Relaxed point defects in MnCo2 (P-3m1)

Each is one defect in a periodic cell, named by the atoms that it adds and removes. Nearby atoms may have rearranged, and its site needn't be the most stable one. Unless it was free, the lattice is the bulk crystal's, which may come from another functional.

One interstitial H atom (Co24HMn12, net moment 87.4 μB), relaxed in r2SCAN with the lattice free:
37
Lattice="0.0136 -0.0105 -7.6266 -4.0272 -6.9742 -0.0024 -12.1106 -6.9575 0.012" pbc="T T T"
H -15.012 -12.5 -7.308
Co -10.071 -8.144 -6.716
Co -8.058 -4.655 -6.715
Co -4.099 -4.609 -6.685
Co -2.002 -1.178 -6.719
Co -12.095 -9.299 -5.99
Co -8.056 -9.294 -5.986
Co -6.051 -5.824 -5.986
Co -10.039 -5.827 -5.916
Mn -14.113 -10.451 -5.073
Mn -12.104 -6.973 -5.071
Mn -8.053 -6.98 -5.079
Mn -6.049 -3.489 -5.08
Co -10.078 -8.141 -4.172
Co -4.026 -4.655 -4.172
Co -8.061 -4.648 -4.172
Co -2.01 -1.17 -4.172
Co -12.098 -9.296 -3.45
Co -6.047 -5.819 -3.452
Co -10.083 -5.809 -3.447
Co -4.029 -2.326 -3.45
Mn -14.119 -10.448 -2.536
Mn -8.059 -6.978 -2.543
Mn -6.049 -3.489 -2.543
Mn 0 -0.012 -2.548
Co -4.051 -4.64 -1.671
Co -10.083 -8.148 -1.643
Co -8.057 -4.641 -1.642
Co -2.016 -1.168 -1.632
Co -10.037 -5.829 -0.985
Co -12.113 -9.289 -0.908
Co -6.045 -5.807 -0.91
Co -4.039 -2.33 -0.909
Mn -14.129 -10.462 0.008
Mn -10.1 -10.447 -0.003
Mn -12.112 -6.967 0.007
Mn -8.056 -6.977 0

One interstitial C atom (CCo54Mn27, net moment 193.6 μB), relaxed in r2SCAN with the lattice free:
82
Lattice="0 -6.9722 -7.5842 -6.0314 3.5364 -7.6311 6.0315 3.5364 -7.6311" pbc="T T T"
Mn 0.003 0.031 -20.318
Co -2.019 -1.102 -19.406
Co 2.025 -1.102 -19.406
Co 0.003 2.191 -19.211
Mn 0.003 0.039 -17.764
Co -2.02 -1.103 -16.866
Co 2.026 -1.103 -16.866
Co 0.003 2.388 -16.828
Co 0.003 4.748 -16.179
Co -4.023 -2.27 -16.131
Co 0.003 -2.272 -16.134
Co 4.029 -2.27 -16.131
Co -2.014 1.23 -16.139
Co 2.02 1.23 -16.139
Mn -1.983 3.578 -15.268
Mn 1.989 3.578 -15.268
Mn 0.003 0.054 -15.236
Co -2.014 -1.109 -14.334
Co 2.02 -1.109 -14.334
Co 0.003 2.383 -14.335
Co -4.008 -2.296 -13.585
Co 0.003 -2.276 -13.605
Co 4.014 -2.296 -13.585
Co -2.027 1.216 -13.609
Co 2.033 1.216 -13.609
Co 0.003 4.715 -13.635
Mn -2.002 -3.449 -12.691
Mn 2.008 -3.449 -12.691
Mn -4.05 0.052 -12.708
Mn 0.003 0.052 -12.708
Mn 4.056 0.052 -12.708
Mn -2.002 3.553 -12.725
Mn 2.008 3.553 -12.725
Co 0.003 -4.611 -11.781
Co -2.027 -1.111 -11.807
Co 2.033 -1.111 -11.807
Co -4.008 2.4 -11.831
Co 0.003 2.38 -11.811
Co 4.014 2.4 -11.831
Co 0.003 -2.279 -11.081
Co -2.014 1.213 -11.082
Co 2.02 1.213 -11.082
Co 0.003 4.707 -11.091
Co -3.976 -2.331 -11.026
Co 3.982 -2.331 -11.026
Mn -4.026 0.042 -10.167
Mn 4.032 0.042 -10.167
Mn 0.003 0.051 -10.18
Mn -2.009 3.544 -10.184
Mn 2.015 3.544 -10.184
Mn -1.983 -3.474 -10.148
Mn 1.989 -3.474 -10.148
Co -2.014 -1.125 -9.276
Co 2.02 -1.125 -9.276
Co -4.023 2.374 -9.284
Co 0.003 2.376 -9.282
Co 4.029 2.374 -9.284
Co 0.003 -4.644 -9.236
Co 0.003 -2.284 -8.587
Co -2.02 1.207 -8.55
Co 2.026 1.207 -8.55
Mn 0.003 0.065 -7.651
Mn -2 -3.475 -7.617
Mn 2.006 -3.475 -7.617
Mn -2.009 3.532 -7.647
Mn 2.015 3.532 -7.647
Co -2.049 -1.101 -6.759
Co 2.055 -1.101 -6.759
Co 0.003 -4.666 -6.662
Co -4.02 2.359 -6.739
Co 0.003 2.369 -6.74
Co 4.026 2.359 -6.739
Co 0.003 -2.087 -6.204
Co -2.019 1.206 -6.009
Co 2.025 1.206 -6.009
C 0.003 -3.484 -5.077
Mn 0.003 0.073 -5.098
Co 0.003 -2.303 -3.491
Co -2.006 1.181 -3.461
Co 2.012 1.181 -3.461
Mn 0.003 0.009 -2.557
Mn 0.003 -0.005 -0.013

One interstitial B atom (BCo54Mn27, net moment 194 μB), relaxed in r2SCAN with the lattice free:
82
Lattice="0.0526 -6.9973 -7.6379 -6.0416 3.4879 -7.5867 6.0859 3.4528 -7.6385" pbc="T T T"
Mn 0.1 -0.027 -20.325
Co -1.919 -1.195 -19.426
Co 2.119 -1.208 -19.436
Co 0.061 2.295 -19.336
Mn 0.106 -0.025 -17.788
Co -1.878 -1.181 -16.911
Co 2.099 -1.203 -16.887
Co 0.064 2.293 -16.854
Co -3.743 -2.476 -16.379
Co 0.102 -2.361 -16.16
Co 2.08 1.129 -16.151
Co 4.113 -2.369 -16.148
Co -1.954 1.129 -16.136
Co 0.063 4.623 -16.136
Mn 2.102 -3.53 -15.255
Mn 4.062 -0.015 -15.252
B -4.978 -1.762 -15.223
Mn -3.95 0.019 -15.223
Mn 0.068 -0.03 -15.242
Mn -1.962 3.463 -15.223
Mn 0.026 6.907 -15.223
Co -1.943 -1.191 -14.35
Co 2.068 -1.199 -14.338
Co 0.054 2.299 -14.329
Co -3.937 -2.364 -13.614
Co 0.071 -2.357 -13.611
Co 4.048 -2.379 -13.587
Co -1.964 1.133 -13.592
Co 2.069 1.135 -13.61
Co 0.054 4.629 -13.593
Mn -1.939 -3.517 -12.701
Mn 2.064 -3.535 -12.709
Mn -3.995 -0.032 -12.687
Mn 0.057 -0.028 -12.7
Mn 4.062 -0.015 -12.692
Mn -1.964 3.464 -12.695
Mn 2.071 3.46 -12.7
Co 0.061 -4.672 -11.801
Co -1.963 -1.189 -11.798
Co 2.065 -1.201 -11.794
Co -3.994 2.301 -11.788
Co 0.052 2.3 -11.795
Co 4.09 2.307 -11.794
Co 0.051 -2.352 -11.061
Co 4.09 -2.366 -11.071
Co -3.977 -2.341 -11.058
Co -1.973 1.13 -11.066
Co 2.065 1.138 -11.064
Co 0.053 4.638 -11.066
Mn -1.976 -3.496 -10.158
Mn 2.07 -3.533 -10.172
Mn -3.994 -0.038 -10.15
Mn 0.047 -0.023 -10.16
Mn 4.082 -0.027 -10.165
Mn -1.944 3.452 -10.168
Mn 2.061 3.466 -10.16
Co 2.063 -1.191 -9.267
Co -3.985 2.259 -9.273
Co 0.048 2.302 -9.25
Co 4.081 2.304 -9.267
Co 0.021 -4.649 -9.244
Co -1.976 -1.174 -9.248
Co 0.04 -2.336 -8.51
Co -1.973 1.134 -8.522
Co 2.064 1.139 -8.53
Mn -4.008 -0.002 -7.604
Mn 0.04 -0.014 -7.617
Mn -1.944 3.453 -7.608
Co 2.054 -1.186 -6.724
Co -1.995 -1.15 -6.699
Co -4.008 2.321 -6.712
Co 0.037 2.309 -6.709
Co 4.072 2.309 -6.724
Co -0.173 -4.537 -6.48
Co 2.053 1.145 -6.006
Co -1.992 1.159 -5.973
Co 0.016 -2.275 -5.948
Mn 0.026 0.022 -5.071
Co 2.057 1.143 -3.524
Co 0.025 -2.317 -3.433
Co -2.005 1.174 -3.423
Mn 0.026 0.016 -2.534

One interstitial N atom (Co54Mn27N, net moment 194 μB), relaxed in r2SCAN with the lattice free:
82
Lattice="0 -6.9698 -7.5872 -6.0316 3.5358 -7.6346 6.0316 3.5358 -7.6346" pbc="T T T"
Mn 0.003 0.034 -20.326
Co -2.02 -1.1 -19.415
Co 2.026 -1.1 -19.415
Co 0.003 2.19 -19.205
Mn 0.003 0.04 -17.771
Co -2.019 -1.101 -16.875
Co 2.025 -1.101 -16.875
Co 0.003 2.389 -16.834
Co 0.003 4.749 -16.187
Co -4.021 -2.269 -16.14
Co 0.003 -2.269 -16.14
Co 4.027 -2.269 -16.14
Co -2.013 1.232 -16.145
Co 2.019 1.232 -16.145
Mn -1.982 3.577 -15.273
Mn 1.988 3.577 -15.273
Mn 0.003 0.055 -15.242
Co -2.013 -1.106 -14.337
Co 2.019 -1.106 -14.337
Co 0.003 2.381 -14.338
Co -4.003 -2.299 -13.594
Co 0.003 -2.276 -13.613
Co 4.009 -2.299 -13.594
Co -2.029 1.214 -13.611
Co 2.035 1.214 -13.611
Co 0.003 4.715 -13.641
Mn -1.999 -3.447 -12.696
Mn 2.005 -3.447 -12.696
Mn -4.085 0.053 -12.713
Mn 0.003 0.053 -12.713
Mn 4.091 0.053 -12.713
Mn -1.999 3.553 -12.731
Mn 2.005 3.553 -12.731
Co 0.003 -4.61 -11.785
Co -2.029 -1.109 -11.816
Co 2.035 -1.109 -11.816
Co -4.003 2.404 -11.832
Co 0.003 2.382 -11.814
Co 4.009 2.404 -11.832
Co 0.003 -2.276 -11.088
Co -2.013 1.212 -11.09
Co 2.019 1.212 -11.09
Co 0.003 4.707 -11.096
Co -3.977 -2.329 -11.031
Co 3.983 -2.329 -11.031
Mn -1.982 -3.471 -10.154
Mn 1.988 -3.471 -10.154
Mn -4.016 0.043 -10.167
Mn 4.022 0.043 -10.167
Mn 0.003 0.05 -10.185
Mn -2.009 3.544 -10.189
Mn 2.015 3.544 -10.189
Co -2.013 -1.126 -9.282
Co 2.019 -1.126 -9.282
Co -4.021 2.374 -9.287
Co 0.003 2.374 -9.286
Co 4.027 2.374 -9.287
Co 0.003 -4.643 -9.239
Co 0.003 -2.284 -8.592
Co -2.019 1.207 -8.552
Co 2.025 1.207 -8.552
Mn 0.003 0.066 -7.656
Mn -2.009 3.532 -7.651
Mn 2.015 3.532 -7.651
Mn -2.01 -3.473 -7.625
Mn 2.016 -3.473 -7.625
Co -2.048 -1.101 -6.761
Co 2.054 -1.101 -6.761
Co 0.003 -4.665 -6.683
Co -4.021 2.359 -6.743
Co 0.003 2.368 -6.744
Co 4.027 2.359 -6.743
Co 0.003 -2.085 -6.222
Co -2.02 1.205 -6.012
Co 2.026 1.205 -6.012
N 0.003 -3.483 -5.079
Mn 0.003 0.072 -5.101
Co 0.003 -2.301 -3.474
Co -2.004 1.18 -3.462
Co 2.01 1.18 -3.462
Mn 0.003 0.004 -2.557
Mn 0.003 0 -0.013

One interstitial He atom (Co54HeMn27, net moment 195.5 μB), relaxed in r2SCAN with the lattice free:
82
Lattice="0.0054 -6.9992 -7.6407 -6.0483 3.4847 -7.6227 6.0536 3.4815 -7.6284" pbc="T T T"
Mn 0.005 -0.023 -20.339
Co -2.005 -1.186 -19.457
Co 2.025 -1.196 -19.418
Co 0.001 2.316 -19.421
Mn 0.015 -0.021 -17.803
Co -1.982 -1.167 -16.927
Co 2.018 -1.19 -16.897
Co 0.003 2.3 -16.887
Co -3.998 -2.238 -16.43
Co 0.012 -2.347 -16.182
Co 4.017 -2.346 -16.188
Co -2.008 1.147 -16.17
Co 2.021 1.125 -16.156
Co 0.016 4.63 -16.157
Mn 0.001 -0.024 -15.259
Mn 4.038 -0.027 -15.26
Mn 2.024 3.433 -15.254
Mn -2.01 3.47 -15.258
He -4.24 -3.179 -14.928
Co -2.016 -1.184 -14.352
Co 2.019 -1.191 -14.356
Co 0 2.297 -14.345
Co 0.003 -2.348 -13.63
Co 4.034 -2.348 -13.627
Co 2.019 1.137 -13.62
Co -2.012 1.15 -13.625
Co -0.014 4.626 -13.601
Co -4.003 -2.205 -13.391
Mn -2.009 -3.512 -12.718
Mn 2.018 -3.512 -12.731
Mn -4.031 0.042 -12.697
Mn 0 -0.021 -12.716
Mn 4.037 -0.021 -12.716
Mn -2.021 3.472 -12.716
Mn 2.017 3.457 -12.7
Co 0 -4.673 -11.825
Co -2.007 -1.168 -11.792
Co 2.019 -1.182 -11.816
Co -4.031 2.327 -11.809
Co -0.002 2.309 -11.805
Co 4.039 2.308 -11.807
Co -0.005 -2.343 -11.089
Co 4.043 -2.344 -11.089
Co -2.013 1.145 -11.078
Co 2.018 1.144 -11.079
Co 0.002 4.642 -11.076
Co -4.03 -2.342 -11.036
Mn -2.02 -3.508 -10.176
Mn 2.018 -3.481 -10.194
Mn -4.031 -0.023 -10.163
Mn 0.002 -0.016 -10.172
Mn 4.037 -0.018 -10.174
Mn -2.01 3.471 -10.177
Mn 2.015 3.475 -10.167
Co -0.019 -4.656 -9.291
Co -2.013 -1.185 -9.26
Co 2.018 -1.175 -9.27
Co -4.026 2.264 -9.305
Co 0.002 2.31 -9.268
Co 4.029 2.308 -9.275
Co -0.003 -2.338 -8.545
Co -2.023 1.146 -8.535
Co 2.017 1.151 -8.538
Mn 2.017 -3.503 -7.634
Mn -0.004 -0.015 -7.631
Mn -1.966 3.474 -7.636
Mn 2.01 3.481 -7.628
Mn 5.934 3.465 -7.643
Co -0.008 -4.656 -6.719
Co -2.011 -1.189 -6.718
Co 2.017 -1.174 -6.736
Co 0.003 2.309 -6.716
Co 4.014 2.305 -6.715
Co -4.012 2.129 -6.65
Co -0.001 -2.33 -5.997
Co -1.999 1.137 -5.972
Co 2.011 1.15 -6.004
Mn 0.008 -0.014 -5.088
Co -0.001 -2.337 -3.451
Co 2.017 1.168 -3.508
Co -2.017 1.156 -3.447
Mn 0 -0.013 -2.548
